Relaxed structures from a DFT study of SiH2F adsorbed on Si-terminated tetragonal WSi2(112)

They can include metastable forms and reference structures, such as a clean host or a free molecule. Learned potentials proposed many of the starting structures, and made any amorphous part.

A slab (FH2Si61W24), relaxed in rev-vdW-DF2 with the first 48 atoms held:
88
Lattice="12.8777 0 0 -3.2607 9.6582 0 0 0 25" pbc="T T F"
Si 3.079 3.092 6
Si 9.518 3.092 6
Si -0.154 6.311 6
Si 6.285 6.311 6
Si 3.051 9.531 6
Si 9.49 9.531 6
Si 5.51 2.3 6.67
Si 11.949 2.3 6.67
Si 2.276 5.519 6.67
Si 8.715 5.519 6.67
Si -0.957 8.739 6.67
Si 5.482 8.739 6.67
W 1.479 1.485 7.322
W 7.918 1.485 7.322
W 4.685 4.705 7.322
W 11.124 4.705 7.322
W 1.451 7.924 7.322
W 7.89 7.924 7.322
Si 3.887 0.671 7.973
Si 10.326 0.671 7.973
Si 0.654 3.89 7.973
Si 7.093 3.89 7.973
Si 3.86 7.109 7.973
Si 10.299 7.109 7.973
Si 3.085 3.098 8.643
Si 9.524 3.098 8.643
Si -0.148 6.317 8.643
Si 6.29 6.317 8.643
Si 3.057 9.537 8.643
Si 9.496 9.537 8.643
W 5.493 2.283 9.294
W 11.932 2.283 9.294
W 2.26 5.503 9.294
W 8.699 5.503 9.294
W -0.973 8.722 9.294
W 5.465 8.722 9.294
Si 1.462 1.468 9.946
Si 7.901 1.468 9.946
Si 4.668 4.688 9.946
Si 11.107 4.688 9.946
Si 1.435 7.907 9.946
Si 7.874 7.907 9.946
Si 3.893 0.676 10.616
Si 10.332 0.676 10.616
Si 0.66 3.896 10.616
Si 7.099 3.896 10.616
Si 3.866 7.115 10.616
Si 10.304 7.115 10.616
W 3.085 3.086 11.262
W 9.517 3.09 11.274
W -0.16 6.314 11.267
W 6.285 6.309 11.271
W 3.047 9.529 11.272
W 9.49 9.531 11.275
Si 5.501 2.3 11.879
Si 11.946 2.299 11.878
Si 2.277 5.518 11.875
Si 8.712 5.517 11.877
Si -0.965 8.739 11.877
Si 5.473 8.737 11.877
Si 1.458 1.468 12.779
Si 7.901 1.454 12.762
Si 4.669 4.674 12.767
Si 11.116 4.668 12.771
Si 1.435 7.891 12.753
Si 7.877 7.892 12.76
W 3.911 0.7 13.179
W 10.348 0.698 13.172
W 0.685 3.917 13.159
W 7.125 3.921 13.178
W 3.888 7.141 13.184
W 10.328 7.143 13.186
Si 9.535 3.036 13.891
Si 3.082 3.052 13.881
Si -0.149 6.255 13.886
Si 6.291 6.267 13.886
Si 3.054 9.486 13.889
Si 9.479 9.499 13.885
Si 5.711 2.21 14.379
Si 2.416 5.449 14.366
Si 8.916 5.428 14.374
Si -0.759 8.647 14.374
Si 5.694 8.654 14.37
Si -0.735 2.198 14.474
Si -0.661 2.46 16.801
H -1.221 3.799 17.162
H 0.76 2.363 17.258
F 11.366 1.336 17.599

A slab (FH2Si61W24), relaxed in rev-vdW-DF2 with the first 48 atoms held:
88
Lattice="12.8777 0 0 -3.2607 9.6582 0 0 0 25" pbc="T T F"
Si 3.079 3.092 6
Si 9.518 3.092 6
Si -0.154 6.311 6
Si 6.285 6.311 6
Si 3.051 9.531 6
Si 9.49 9.531 6
Si 5.51 2.3 6.67
Si 11.949 2.3 6.67
Si 2.276 5.519 6.67
Si 8.715 5.519 6.67
Si -0.957 8.739 6.67
Si 5.482 8.739 6.67
W 1.479 1.485 7.322
W 7.918 1.485 7.322
W 4.685 4.705 7.322
W 11.124 4.705 7.322
W 1.451 7.924 7.322
W 7.89 7.924 7.322
Si 3.887 0.671 7.973
Si 10.326 0.671 7.973
Si 0.654 3.89 7.973
Si 7.093 3.89 7.973
Si 3.86 7.109 7.973
Si 10.299 7.109 7.973
Si 3.085 3.098 8.643
Si 9.524 3.098 8.643
Si -0.148 6.317 8.643
Si 6.29 6.317 8.643
Si 3.057 9.537 8.643
Si 9.496 9.537 8.643
W 5.493 2.283 9.294
W 11.932 2.283 9.294
W 2.26 5.503 9.294
W 8.699 5.503 9.294
W -0.973 8.722 9.294
W 5.465 8.722 9.294
Si 1.462 1.468 9.946
Si 7.901 1.468 9.946
Si 4.668 4.688 9.946
Si 11.107 4.688 9.946
Si 1.435 7.907 9.946
Si 7.874 7.907 9.946
Si 3.893 0.676 10.616
Si 10.332 0.676 10.616
Si 0.66 3.896 10.616
Si 7.099 3.896 10.616
Si 3.866 7.115 10.616
Si 10.304 7.115 10.616
W 3.085 3.086 11.262
W 9.517 3.09 11.273
W -0.16 6.315 11.267
W 6.285 6.309 11.271
W 3.048 9.528 11.272
W 9.49 9.531 11.274
Si 5.501 2.3 11.878
Si 11.946 2.299 11.878
Si 2.278 5.517 11.875
Si 8.712 5.517 11.877
Si -0.965 8.739 11.877
Si 5.473 8.736 11.877
Si 1.458 1.468 12.779
Si 7.901 1.454 12.764
Si 4.669 4.673 12.767
Si 11.116 4.668 12.773
Si 1.435 7.891 12.755
Si 7.877 7.892 12.759
W 3.911 0.7 13.179
W 10.348 0.698 13.173
W 0.685 3.917 13.158
W 7.126 3.921 13.178
W 3.888 7.141 13.184
W 10.328 7.143 13.186
Si 9.536 3.038 13.89
Si 3.081 3.053 13.882
Si -0.149 6.256 13.886
Si 6.291 6.268 13.886
Si 3.054 9.487 13.889
Si 9.48 9.501 13.885
Si 5.707 2.214 14.378
Si 8.91 5.432 14.375
Si 2.412 5.454 14.366
Si -0.763 8.65 14.374
Si 5.691 8.656 14.37
Si -0.737 2.198 14.473
Si -0.636 2.507 16.791
H -1.189 3.855 17.126
H 0.792 2.423 17.226
F 11.406 1.403 17.629

A slab (FH2Si61W24), relaxed in rev-vdW-DF2 with the first 48 atoms held:
88
Lattice="12.8777 0 0 -3.2607 9.6582 0 0 0 25" pbc="T T F"
Si 3.079 3.092 6
Si 9.518 3.092 6
Si -0.154 6.311 6
Si 6.285 6.311 6
Si 3.051 9.531 6
Si 9.49 9.531 6
Si 5.51 2.3 6.67
Si 11.949 2.3 6.67
Si 2.276 5.519 6.67
Si 8.715 5.519 6.67
Si -0.957 8.739 6.67
Si 5.482 8.739 6.67
W 1.479 1.485 7.322
W 7.918 1.485 7.322
W 4.685 4.705 7.322
W 11.124 4.705 7.322
W 1.451 7.924 7.322
W 7.89 7.924 7.322
Si 3.887 0.671 7.973
Si 10.326 0.671 7.973
Si 0.654 3.89 7.973
Si 7.093 3.89 7.973
Si 3.86 7.109 7.973
Si 10.299 7.109 7.973
Si 3.085 3.098 8.643
Si 9.524 3.098 8.643
Si -0.148 6.317 8.643
Si 6.29 6.317 8.643
Si 3.057 9.537 8.643
Si 9.496 9.537 8.643
W 5.493 2.283 9.294
W 11.932 2.283 9.294
W 2.26 5.503 9.294
W 8.699 5.503 9.294
W -0.973 8.722 9.294
W 5.465 8.722 9.294
Si 1.462 1.468 9.946
Si 7.901 1.468 9.946
Si 4.668 4.688 9.946
Si 11.107 4.688 9.946
Si 1.435 7.907 9.946
Si 7.874 7.907 9.946
Si 3.893 0.676 10.616
Si 10.332 0.676 10.616
Si 0.66 3.896 10.616
Si 7.099 3.896 10.616
Si 3.866 7.115 10.616
Si 10.304 7.115 10.616
W 3.079 3.09 11.271
W 9.513 3.094 11.268
W -0.159 6.309 11.272
W 6.285 6.311 11.275
W 3.05 9.529 11.273
W 9.496 9.525 11.263
Si 5.506 2.298 11.877
Si 11.95 2.299 11.874
Si 2.267 5.518 11.877
Si 8.707 5.518 11.877
Si -0.965 8.739 11.878
Si 5.478 8.738 11.883
Si 7.911 1.448 12.772
Si 1.463 1.454 12.766
Si 4.672 4.672 12.759
Si 11.107 4.672 12.754
Si 1.434 7.891 12.762
Si 7.875 7.908 12.765
W 3.919 0.702 13.177
W 10.357 0.696 13.16
W 0.683 3.921 13.184
W 7.123 3.924 13.186
W 3.882 7.137 13.174
W 10.322 7.139 13.179
Si 3.087 3.046 13.886
Si 9.524 3.035 13.887
Si -0.152 6.266 13.889
Si 6.271 6.28 13.882
Si 3.067 9.473 13.889
Si 9.492 9.489 13.884
Si 5.72 2.2 14.373
Si 12.093 2.228 14.363
Si 2.494 5.429 14.371
Si 8.912 5.429 14.373
Si -0.756 8.649 14.378
Si 5.698 8.629 14.486
Si 5.455 8.643 16.824
H 4.386 9.605 17.236
H 5.148 7.277 17.348
F 6.837 9.131 17.518

A slab (FH2Si61W24), relaxed in rev-vdW-DF2 with the first 48 atoms held:
88
Lattice="12.8777 0 0 -3.2607 9.6582 0 0 0 25" pbc="T T F"
Si 3.079 3.092 6
Si 9.518 3.092 6
Si -0.154 6.311 6
Si 6.285 6.311 6
Si 3.051 9.531 6
Si 9.49 9.531 6
Si 5.51 2.3 6.67
Si 11.949 2.3 6.67
Si 2.276 5.519 6.67
Si 8.715 5.519 6.67
Si -0.957 8.739 6.67
Si 5.482 8.739 6.67
W 1.479 1.485 7.322
W 7.918 1.485 7.322
W 4.685 4.705 7.322
W 11.124 4.705 7.322
W 1.451 7.924 7.322
W 7.89 7.924 7.322
Si 3.887 0.671 7.973
Si 10.326 0.671 7.973
Si 0.654 3.89 7.973
Si 7.093 3.89 7.973
Si 3.86 7.109 7.973
Si 10.299 7.109 7.973
Si 3.085 3.098 8.643
Si 9.524 3.098 8.643
Si -0.148 6.317 8.643
Si 6.29 6.317 8.643
Si 3.057 9.537 8.643
Si 9.496 9.537 8.643
W 5.493 2.283 9.294
W 11.932 2.283 9.294
W 2.26 5.503 9.294
W 8.699 5.503 9.294
W -0.973 8.722 9.294
W 5.465 8.722 9.294
Si 1.462 1.468 9.946
Si 7.901 1.468 9.946
Si 4.668 4.688 9.946
Si 11.107 4.688 9.946
Si 1.435 7.907 9.946
Si 7.874 7.907 9.946
Si 3.893 0.676 10.616
Si 10.332 0.676 10.616
Si 0.66 3.896 10.616
Si 7.099 3.896 10.616
Si 3.866 7.115 10.616
Si 10.304 7.115 10.616
W 3.075 3.09 11.271
W 9.518 3.092 11.277
W -0.148 6.306 11.263
W 6.284 6.31 11.275
W 3.051 9.528 11.271
W 9.485 9.534 11.268
Si 5.5 2.298 11.877
Si 11.94 2.3 11.877
Si 2.268 5.519 11.879
Si 8.714 5.517 11.878
Si -0.955 8.737 11.874
Si 5.477 8.737 11.877
Si 1.462 1.452 12.753
Si 7.904 1.453 12.761
Si 4.668 4.674 12.762
Si 11.103 4.688 12.78
Si 1.436 7.893 12.766
Si 7.884 7.891 12.766
W 3.915 0.702 13.183
W 10.356 0.704 13.186
W 0.679 3.919 13.179
W 7.114 3.917 13.169
W 3.892 7.141 13.179
W 10.329 7.137 13.157
Si 3.083 3.046 13.888
Si 9.501 3.065 13.889
Si -0.152 6.271 13.881
Si 6.305 6.255 13.893
Si 3.057 9.487 13.886
Si 9.495 9.474 13.888
Si -0.733 2.209 14.373
Si 5.719 2.216 14.371
Si 2.477 5.43 14.379
Si 5.682 8.649 14.373
Si -0.82 8.674 14.364
Si 8.898 5.436 14.479
Si 8.894 5.452 16.829
H 10.266 5.151 17.344
F 8.5 6.941 17.34
H 7.896 4.501 17.407

A slab (FH2Si61W24), relaxed in rev-vdW-DF2 with the first 48 atoms held:
88
Lattice="12.8777 0 0 -3.2607 9.6582 0 0 0 25" pbc="T T F"
Si 3.079 3.092 6
Si 9.518 3.092 6
Si -0.154 6.311 6
Si 6.285 6.311 6
Si 3.051 9.531 6
Si 9.49 9.531 6
Si 5.51 2.3 6.67
Si 11.949 2.3 6.67
Si 2.276 5.519 6.67
Si 8.715 5.519 6.67
Si -0.957 8.739 6.67
Si 5.482 8.739 6.67
W 1.479 1.485 7.322
W 7.918 1.485 7.322
W 4.685 4.705 7.322
W 11.124 4.705 7.322
W 1.451 7.924 7.322
W 7.89 7.924 7.322
Si 3.887 0.671 7.973
Si 10.326 0.671 7.973
Si 0.654 3.89 7.973
Si 7.093 3.89 7.973
Si 3.86 7.109 7.973
Si 10.299 7.109 7.973
Si 3.085 3.098 8.643
Si 9.524 3.098 8.643
Si -0.148 6.317 8.643
Si 6.29 6.317 8.643
Si 3.057 9.537 8.643
Si 9.496 9.537 8.643
W 5.493 2.283 9.294
W 11.932 2.283 9.294
W 2.26 5.503 9.294
W 8.699 5.503 9.294
W -0.973 8.722 9.294
W 5.465 8.722 9.294
Si 1.462 1.468 9.946
Si 7.901 1.468 9.946
Si 4.668 4.688 9.946
Si 11.107 4.688 9.946
Si 1.435 7.907 9.946
Si 7.874 7.907 9.946
Si 3.893 0.676 10.616
Si 10.332 0.676 10.616
Si 0.66 3.896 10.616
Si 7.099 3.896 10.616
Si 3.866 7.115 10.616
Si 10.304 7.115 10.616
W 3.073 3.089 11.273
W 9.524 3.089 11.276
W -0.155 6.312 11.278
W 6.29 6.303 11.266
W 3.042 9.539 11.261
W 9.486 9.532 11.274
Si 5.505 2.296 11.877
Si 11.946 2.303 11.934
Si 2.272 5.509 11.886
Si 8.722 5.506 11.878
Si -0.962 8.736 11.878
Si 5.473 8.734 11.869
Si 7.858 7.898 12.749
Si 1.44 1.476 12.78
Si 7.88 1.463 12.768
Si 4.652 4.703 12.768
Si 11.112 4.677 12.787
Si 1.44 7.916 12.755
W 3.914 0.695 13.184
W 10.338 0.669 13.153
W 0.707 3.931 13.233
W 7.121 3.92 13.185
W 3.89 7.148 13.151
W 10.334 7.136 13.186
Si 3.06 3.115 13.879
Si 9.466 3.104 13.878
Si -0.167 6.316 13.881
Si 6.226 6.31 13.884
Si 3.019 9.528 13.88
Si 9.451 9.538 13.88
Si 5.459 2.448 14.385
Si 8.622 5.73 14.381
Si -1.021 8.906 14.383
Si 5.442 8.857 14.36
Si 11.694 2.314 14.537
Si 2.211 5.766 14.488
Si 0.368 3.5 15.718
H 2.222 5.647 15.993
H 1.277 2.698 16.59
F -0.281 4.624 16.697
